Relaxed structures from a DFT study of CoCp2 adsorbed on fluorinated monoclinic HfO2(001), with 7.6 bridging F per nm²

They can include metastable forms and reference structures, such as a clean host or a free molecule. Learned potentials proposed many of the starting structures, and made any amorphous part.

A slab (C10CoF16H10Hf32O56, net moment 1 μB), relaxed in r2SCAN+rVV10 with the first 28 atoms held:
125
Lattice="10.179 0 0 0 10.3684 0 0 0 31" pbc="T T F"
F 4.031 1.17 5
F 9.121 1.17 5
F 4.032 6.354 5
F 9.121 6.354 5
O 4.256 3.743 5.235
O 9.346 3.743 5.235
O 4.256 8.927 5.235
O 9.346 8.927 5.235
F 1.398 0.967 5.609
F 6.487 0.967 5.609
F 1.398 6.151 5.609
F 6.488 6.151 5.609
Hf 3.034 4.912 6.149
Hf 8.123 4.912 6.149
Hf 3.034 10.096 6.149
Hf 8.123 10.096 6.149
Hf 0.001 2.387 6.374
Hf 5.09 2.387 6.374
Hf 0.001 7.572 6.374
Hf 5.09 7.572 6.374
O 1.676 3.53 6.748
O 6.765 3.53 6.748
O 1.676 8.714 6.748
O 6.765 8.714 6.748
O 3.606 1.24 7.465
O 8.695 1.24 7.466
O 3.606 6.424 7.466
O 8.695 6.424 7.465
O 4.037 3.888 7.769
O 9.127 3.889 7.769
O 4.034 9.073 7.776
O 9.129 9.073 7.771
O 0.856 1.595 8.263
O 5.941 1.596 8.264
O 0.852 6.783 8.261
O 5.944 6.779 8.259
Hf 2.462 2.774 8.666
Hf 7.549 2.772 8.662
Hf 2.454 7.962 8.671
Hf 7.55 7.957 8.663
Hf 4.705 0.227 9.115
Hf 9.808 0.222 9.118
Hf 4.705 5.412 9.111
Hf 9.794 5.412 9.11
O 1.268 4.217 9.447
O 6.36 9.403 9.445
O 6.353 4.212 9.451
O 1.276 9.401 9.469
O 3.139 1.324 10.062
O 8.234 1.324 10.055
O 3.139 6.513 10.055
O 8.229 6.509 10.053
O 3.614 3.842 10.344
O 8.698 3.85 10.339
O 8.71 9.029 10.344
O 3.62 9.038 10.364
O 0.402 6.146 10.943
O 5.483 6.14 10.943
O 0.4 0.951 10.959
O 5.486 0.95 10.956
Hf 2.052 4.946 11.28
Hf 7.131 4.944 11.282
Hf 2.07 10.142 11.324
Hf 7.138 10.122 11.281
Hf 4.286 2.388 11.746
Hf 9.374 2.397 11.722
Hf 4.293 7.59 11.74
Hf 9.397 7.587 11.732
O 0.802 3.579 12.114
O 5.902 3.569 12.138
O 5.931 8.723 12.109
O 0.834 8.752 12.14
O 7.78 1.28 12.638
O 2.708 6.477 12.639
O 7.817 6.461 12.632
O 2.71 1.308 12.66
O 3.148 3.942 12.914
O 8.243 3.929 12.924
O 8.257 9.113 12.923
O 3.178 9.137 12.978
O 10.125 1.669 13.632
O 5.094 6.787 13.631
O 5.053 1.664 13.677
O 10.167 6.836 13.659
Hf 1.641 2.776 13.993
Hf 6.753 2.776 14.005
Hf 6.765 7.934 13.994
Hf 1.679 7.965 14.019
Hf 8.806 0.264 14.243
Hf 3.716 5.443 14.242
Hf 8.814 5.448 14.249
Hf 3.711 0.301 14.412
F 5.332 9.256 14.718
F 0.274 4.221 14.783
F 5.365 4.214 14.787
F 0.252 9.396 14.769
O 2.314 1.397 15.18
O 7.605 1.445 15.189
O 2.511 6.608 15.185
O 7.605 6.617 15.189
F 2.745 3.97 15.385
F 7.808 3.999 15.395
F 2.667 9.157 15.443
F 7.777 9.201 15.39
H 5.844 0.651 16.174
C 4.881 0.791 16.652
H 4.751 3.034 16.802
C 4.442 2.068 17.169
H 4.481 9.116 17.499
C 4.297 10.179 17.54
H 8.016 1.059 18.104
C 3.435 1.85 18.147
C 3.349 0.454 18.38
H 2.858 2.618 18.638
Co 5.274 1.123 18.761
C 7.356 1.147 18.954
H 6.95 3.34 19.033
H 2.695 10.333 19.085
C 6.766 2.352 19.429
H 6.972 9.4 19.539
C 6.781 0.083 19.692
C 5.917 2.039 20.546
C 5.914 0.641 20.699
H 5.339 2.747 21.118
H 5.339 0.077 21.416

A slab (C10CoF16H10Hf32O56, net moment 1 μB), relaxed in r2SCAN+rVV10 with the first 28 atoms held:
125
Lattice="10.179 0 0 0 10.3684 0 0 0 31" pbc="T T F"
F 4.031 1.17 5
F 9.121 1.17 5
F 4.032 6.354 5
F 9.121 6.354 5
O 4.256 3.743 5.235
O 9.346 3.743 5.235
O 4.256 8.927 5.235
O 9.346 8.927 5.235
F 1.398 0.967 5.609
F 6.487 0.967 5.609
F 1.398 6.151 5.609
F 6.488 6.151 5.609
Hf 3.034 4.912 6.149
Hf 8.123 4.912 6.149
Hf 3.034 10.096 6.149
Hf 8.123 10.096 6.149
Hf 0.001 2.387 6.374
Hf 5.09 2.387 6.374
Hf 0.001 7.572 6.374
Hf 5.09 7.572 6.374
O 1.676 3.53 6.748
O 6.765 3.53 6.748
O 1.676 8.714 6.748
O 6.765 8.714 6.748
O 3.606 1.24 7.465
O 8.695 1.24 7.466
O 3.606 6.424 7.466
O 8.695 6.424 7.465
O 4.034 3.889 7.776
O 9.129 3.889 7.771
O 4.037 9.072 7.769
O 9.127 9.073 7.768
O 0.853 1.599 8.261
O 5.944 1.595 8.259
O 0.856 6.78 8.264
O 5.941 6.781 8.264
Hf 2.454 2.779 8.671
Hf 7.55 2.774 8.663
Hf 2.462 7.958 8.666
Hf 7.549 7.956 8.662
Hf 4.705 0.228 9.11
Hf 9.794 0.228 9.11
Hf 4.705 5.412 9.115
Hf 9.808 5.407 9.118
O 6.36 4.219 9.446
O 1.268 9.402 9.447
O 1.276 4.217 9.469
O 6.354 9.397 9.45
O 3.139 1.329 10.055
O 8.229 1.326 10.053
O 3.139 6.508 10.063
O 8.234 6.509 10.055
O 8.71 3.845 10.345
O 3.615 9.027 10.343
O 8.699 9.034 10.339
O 3.62 3.854 10.364
O 0.402 0.962 10.943
O 5.483 0.956 10.943
O 0.4 6.136 10.959
O 5.486 6.135 10.955
Hf 7.138 4.939 11.281
Hf 2.071 4.958 11.324
Hf 2.052 10.131 11.279
Hf 7.132 10.129 11.281
Hf 4.293 2.407 11.74
Hf 9.396 2.404 11.732
Hf 4.286 7.573 11.746
Hf 9.375 7.582 11.721
O 5.931 3.541 12.109
O 0.833 3.569 12.14
O 0.802 8.764 12.114
O 5.903 8.752 12.135
O 2.708 1.294 12.638
O 7.816 1.278 12.633
O 7.781 6.465 12.637
O 2.71 6.493 12.661
O 8.257 3.929 12.924
O 3.149 9.128 12.914
O 8.244 9.114 12.924
O 3.178 3.955 12.978
O 5.093 1.606 13.63
O 10.126 6.854 13.633
O 10.167 1.653 13.659
O 5.054 6.85 13.676
Hf 1.679 2.783 14.019
Hf 6.764 2.752 13.995
Hf 1.641 7.962 13.993
Hf 6.754 7.96 14.004
Hf 3.715 0.261 14.241
Hf 8.813 0.265 14.249
Hf 8.806 5.449 14.244
Hf 3.712 5.487 14.411
F 5.331 4.073 14.72
F 0.251 4.212 14.77
F 0.275 9.407 14.783
F 5.37 9.404 14.779
O 2.511 1.426 15.185
O 7.605 1.433 15.189
O 2.317 6.584 15.181
O 7.604 6.63 15.188
F 2.667 3.975 15.443
F 7.777 4.018 15.391
F 2.747 9.156 15.384
F 7.809 9.184 15.395
H 5.846 5.802 16.186
C 4.885 5.986 16.654
H 4.851 8.235 16.772
C 4.493 7.288 17.145
H 4.386 3.974 17.525
C 4.248 5.045 17.547
H 8.011 6.244 18.13
C 3.465 7.128 18.112
C 3.316 5.742 18.365
H 2.914 7.928 18.582
Co 5.264 6.333 18.762
C 7.344 6.323 18.975
H 2.632 5.291 19.067
H 6.965 8.519 19.097
H 6.926 4.202 19.511
C 6.764 7.526 19.471
C 6.748 5.253 19.684
C 5.904 7.203 20.575
C 5.876 5.802 20.692
H 5.331 7.907 21.158
H 5.285 5.23 21.391

A slab (C10CoF16H10Hf32O56, net moment 1 μB), relaxed in r2SCAN+rVV10 with the first 28 atoms held:
125
Lattice="10.179 0 0 0 10.3684 0 0 0 31" pbc="T T F"
F 4.031 1.17 5
F 9.121 1.17 5
F 4.032 6.354 5
F 9.121 6.354 5
O 4.256 3.743 5.235
O 9.346 3.743 5.235
O 4.256 8.927 5.235
O 9.346 8.927 5.235
F 1.398 0.967 5.609
F 6.487 0.967 5.609
F 1.398 6.151 5.609
F 6.488 6.151 5.609
Hf 3.034 4.912 6.149
Hf 8.123 4.912 6.149
Hf 3.034 10.096 6.149
Hf 8.123 10.096 6.149
Hf 0.001 2.387 6.374
Hf 5.09 2.387 6.374
Hf 0.001 7.572 6.374
Hf 5.09 7.572 6.374
O 1.676 3.53 6.748
O 6.765 3.53 6.748
O 1.676 8.714 6.748
O 6.765 8.714 6.748
O 3.606 1.24 7.465
O 8.695 1.24 7.466
O 3.606 6.424 7.466
O 8.695 6.424 7.465
O 4.04 3.889 7.771
O 9.124 3.889 7.776
O 4.037 9.073 7.768
O 9.126 9.072 7.769
O 0.855 1.595 8.259
O 5.942 1.599 8.261
O 0.851 6.781 8.264
O 5.945 6.78 8.264
Hf 2.461 2.774 8.663
Hf 7.544 2.779 8.671
Hf 2.46 7.956 8.662
Hf 7.551 7.958 8.666
Hf 4.705 0.228 9.11
Hf 9.794 0.228 9.11
Hf 4.719 5.407 9.118
Hf 9.795 5.412 9.115
O 1.271 4.22 9.445
O 1.264 9.397 9.45
O 6.357 9.402 9.447
O 6.365 4.216 9.47
O 3.139 1.325 10.053
O 8.228 1.329 10.055
O 3.144 6.509 10.055
O 8.229 6.508 10.063
O 3.621 3.845 10.345
O 3.609 9.034 10.339
O 8.704 9.027 10.343
O 8.709 3.854 10.364
O 0.393 0.955 10.943
O 5.491 0.962 10.943
O 0.396 6.133 10.956
O 5.49 6.135 10.96
Hf 2.049 4.938 11.281
Hf 7.16 4.958 11.325
Hf 2.042 10.128 11.281
Hf 7.142 10.131 11.279
Hf 4.307 2.404 11.732
Hf 9.382 2.407 11.74
Hf 4.285 7.582 11.722
Hf 9.375 7.573 11.745
O 0.842 3.54 12.109
O 5.923 3.569 12.14
O 0.814 8.751 12.134
O 5.892 8.763 12.114
O 2.727 1.277 12.633
O 7.797 1.294 12.638
O 2.692 6.465 12.638
O 7.799 6.493 12.662
O 3.167 3.929 12.925
O 3.154 9.113 12.924
O 8.238 9.127 12.914
O 8.268 3.954 12.978
O 0.003 1.606 13.63
O 5.036 6.854 13.634
O 5.077 1.652 13.659
O 10.143 6.849 13.677
Hf 1.675 2.75 13.995
Hf 6.767 2.783 14.019
Hf 1.665 7.958 14.003
Hf 6.731 7.962 13.994
Hf 3.724 0.263 14.25
Hf 8.804 0.261 14.241
Hf 3.716 5.449 14.245
Hf 8.802 5.486 14.411
F 0.241 4.071 14.719
F 5.34 4.212 14.771
F 0.283 9.407 14.775
F 5.365 9.407 14.783
O 2.515 1.431 15.188
O 7.599 1.426 15.185
O 2.511 6.627 15.189
O 7.408 6.584 15.182
F 2.688 4.016 15.392
F 7.756 3.974 15.443
F 2.721 9.181 15.396
F 7.839 9.155 15.384
H 0.753 5.763 16.205
C 9.973 5.977 16.662
H 10 8.227 16.751
C 9.612 7.295 17.131
H 9.411 3.993 17.558
C 9.302 5.066 17.563
C 8.571 7.178 18.09
H 2.866 5.711 18.264
C 8.38 5.8 18.36
H 8.038 8 18.543
Co 0.16 6.343 18.77
H 2.195 8.257 18.791
H 7.676 5.379 19.06
C 2.212 6.045 19.054
C 1.836 7.386 19.318
H 1.445 4.138 19.925
C 1.436 5.218 19.912
C 0.91 7.392 20.423
C 0.672 6.058 20.795
H 0.452 8.269 20.853
H 10.173 5.717 21.562

A slab (C10CoF16H10Hf32O56, net moment 1 μB), relaxed in r2SCAN+rVV10 with the first 28 atoms held:
125
Lattice="10.179 0 0 0 10.3684 0 0 0 31" pbc="T T F"
F 4.031 1.17 5
F 9.121 1.17 5
F 4.032 6.354 5
F 9.121 6.354 5
O 4.256 3.743 5.235
O 9.346 3.743 5.235
O 4.256 8.927 5.235
O 9.346 8.927 5.235
F 1.398 0.967 5.609
F 6.487 0.967 5.609
F 1.398 6.151 5.609
F 6.488 6.151 5.609
Hf 3.034 4.912 6.149
Hf 8.123 4.912 6.149
Hf 3.034 10.096 6.149
Hf 8.123 10.096 6.149
Hf 0.001 2.387 6.374
Hf 5.09 2.387 6.374
Hf 0.001 7.572 6.374
Hf 5.09 7.572 6.374
O 1.676 3.53 6.748
O 6.765 3.53 6.748
O 1.676 8.714 6.748
O 6.765 8.714 6.748
O 3.606 1.24 7.465
O 8.695 1.24 7.466
O 3.606 6.424 7.466
O 8.695 6.424 7.465
O 4.034 3.889 7.776
O 9.129 3.888 7.771
O 4.037 9.072 7.769
O 9.127 9.073 7.768
O 0.853 1.599 8.261
O 5.944 1.595 8.259
O 0.856 6.78 8.264
O 5.941 6.78 8.264
Hf 2.454 2.779 8.671
Hf 7.55 2.773 8.663
Hf 2.462 7.958 8.666
Hf 7.549 7.956 8.662
Hf 4.705 0.228 9.11
Hf 9.794 0.228 9.11
Hf 4.705 5.412 9.115
Hf 9.808 5.406 9.118
O 6.36 4.219 9.446
O 1.268 9.402 9.447
O 1.276 4.217 9.469
O 6.353 9.396 9.451
O 3.139 1.329 10.055
O 8.229 1.326 10.053
O 3.139 6.508 10.063
O 8.234 6.509 10.055
O 8.71 3.845 10.345
O 3.614 9.027 10.343
O 8.699 9.034 10.339
O 3.62 3.854 10.364
O 0.402 0.962 10.943
O 5.483 0.956 10.943
O 0.4 6.136 10.959
O 5.487 6.135 10.955
Hf 7.138 4.939 11.281
Hf 2.07 4.958 11.324
Hf 2.052 10.131 11.28
Hf 7.131 10.129 11.281
Hf 4.293 2.407 11.74
Hf 9.396 2.404 11.732
Hf 4.286 7.573 11.746
Hf 9.374 7.582 11.721
O 5.931 3.541 12.11
O 0.834 3.568 12.14
O 0.802 8.764 12.114
O 5.901 8.754 12.137
O 2.708 1.294 12.638
O 7.817 1.277 12.633
O 7.781 6.465 12.637
O 2.71 6.493 12.661
O 8.257 3.929 12.924
O 3.149 9.127 12.914
O 8.243 9.114 12.924
O 3.179 3.954 12.978
O 5.094 1.604 13.63
O 10.126 6.854 13.633
O 10.167 1.652 13.659
O 5.054 6.848 13.676
Hf 1.679 2.782 14.02
Hf 6.765 2.751 13.995
Hf 1.641 7.962 13.993
Hf 6.753 7.96 14.004
Hf 3.716 0.26 14.241
Hf 8.814 0.264 14.249
Hf 8.806 5.449 14.244
Hf 3.712 5.486 14.411
F 5.333 4.073 14.721
F 0.251 4.212 14.769
F 0.274 9.406 14.783
F 5.367 9.4 14.786
O 2.512 1.426 15.185
O 7.605 1.432 15.188
O 2.317 6.583 15.181
O 7.603 6.629 15.188
F 2.666 3.974 15.443
F 7.779 4.016 15.391
F 2.745 9.156 15.384
F 7.81 9.183 15.396
H 5.844 5.823 16.179
C 4.882 5.983 16.654
H 4.795 8.23 16.794
C 4.461 7.271 17.159
H 4.433 3.951 17.504
C 4.27 5.018 17.538
C 3.439 7.077 18.126
H 8.008 6.046 18.181
C 3.323 5.685 18.365
H 2.868 7.858 18.605
Co 5.257 6.316 18.766
C 7.334 6.223 19.005
H 7.064 8.435 18.959
H 2.651 5.212 19.064
C 6.812 7.483 19.401
H 6.802 4.168 19.689
C 6.674 5.236 19.782
C 5.918 7.281 20.512
C 5.83 5.898 20.744
H 5.374 8.054 21.031
H 5.208 5.409 21.477

A slab (C10CoF16H10Hf32O56, net moment 1 μB), relaxed in r2SCAN+rVV10 with the first 28 atoms held:
125
Lattice="10.179 0 0 0 10.3684 0 0 0 31" pbc="T T F"
F 4.031 1.17 5
F 9.121 1.17 5
F 4.032 6.354 5
F 9.121 6.354 5
O 4.256 3.743 5.235
O 9.346 3.743 5.235
O 4.256 8.927 5.235
O 9.346 8.927 5.235
F 1.398 0.967 5.609
F 6.487 0.967 5.609
F 1.398 6.151 5.609
F 6.488 6.151 5.609
Hf 3.034 4.912 6.149
Hf 8.123 4.912 6.149
Hf 3.034 10.096 6.149
Hf 8.123 10.096 6.149
Hf 0.001 2.387 6.374
Hf 5.09 2.387 6.374
Hf 0.001 7.572 6.374
Hf 5.09 7.572 6.374
O 1.676 3.53 6.748
O 6.765 3.53 6.748
O 1.676 8.714 6.748
O 6.765 8.714 6.748
O 3.606 1.24 7.465
O 8.695 1.24 7.466
O 3.606 6.424 7.466
O 8.695 6.424 7.465
O 4.034 3.889 7.777
O 9.129 3.888 7.771
O 4.038 9.072 7.769
O 9.126 9.074 7.768
O 0.851 1.6 8.262
O 5.944 1.595 8.262
O 0.854 6.781 8.265
O 5.941 6.781 8.264
Hf 2.454 2.778 8.671
Hf 7.551 2.773 8.664
Hf 2.462 7.959 8.667
Hf 7.549 7.957 8.661
Hf 4.705 0.227 9.112
Hf 9.794 0.228 9.111
Hf 4.705 5.411 9.114
Hf 9.808 5.406 9.117
O 6.361 4.219 9.445
O 1.27 9.405 9.445
O 1.277 4.218 9.468
O 6.352 9.396 9.452
O 3.138 1.329 10.056
O 8.227 1.325 10.055
O 3.14 6.507 10.059
O 8.233 6.509 10.053
O 8.712 3.844 10.344
O 3.614 9.026 10.342
O 8.697 9.035 10.337
O 3.62 3.852 10.368
O 0.401 0.961 10.946
O 5.478 0.951 10.951
O 0.398 6.131 10.96
O 5.486 6.131 10.956
Hf 7.137 4.935 11.281
Hf 2.069 4.957 11.324
Hf 2.056 10.135 11.279
Hf 7.132 10.129 11.284
Hf 4.293 2.406 11.744
Hf 9.399 2.405 11.734
Hf 4.287 7.571 11.744
Hf 9.37 7.581 11.716
O 5.936 3.53 12.107
O 0.841 3.562 12.142
O 0.804 8.761 12.103
O 5.904 8.751 12.139
O 2.712 1.294 12.645
O 7.816 1.279 12.635
O 2.711 6.494 12.649
O 7.779 6.464 12.633
O 8.258 3.931 12.921
O 3.15 9.133 12.912
O 8.244 9.114 12.923
O 3.18 3.955 12.986
O 10.114 6.866 13.625
O 5.085 1.619 13.652
O 10.162 1.66 13.668
O 5.044 6.851 13.675
Hf 1.686 2.774 14.029
Hf 6.767 2.751 13.999
Hf 6.755 7.946 14.003
Hf 1.636 7.965 13.976
Hf 8.814 5.446 14.238
Hf 3.721 0.25 14.254
Hf 8.812 0.261 14.251
Hf 3.704 5.476 14.412
F 5.39 4.146 14.705
F 0.288 4.231 14.761
F 0.287 9.414 14.777
F 5.373 9.384 14.799
O 2.269 6.558 15.146
O 2.493 1.396 15.188
O 7.587 1.413 15.188
O 7.591 6.603 15.182
F 7.849 3.979 15.392
F 2.77 9.116 15.386
F 7.827 9.162 15.395
F 2.722 3.948 15.461
H 4.809 7.11 16.152
C 4.606 6.21 16.726
H 6.618 5.226 16.828
C 5.645 5.362 17.266
C 3.55 6.194 17.713
H 2.655 6.791 17.659
H 6.202 9.173 17.729
C 5.123 4.664 18.389
C 6.097 8.607 18.642
C 3.831 5.184 18.67
Co 5.242 6.694 18.747
H 7.95 7.371 18.663
H 5.637 3.895 18.946
C 7.016 7.64 19.132
H 4.066 9.161 19.381
H 3.184 4.881 19.479
C 4.97 8.583 19.504
C 6.51 7.109 20.369
C 5.246 7.683 20.595
H 6.991 6.36 20.978
H 4.578 7.462 21.413
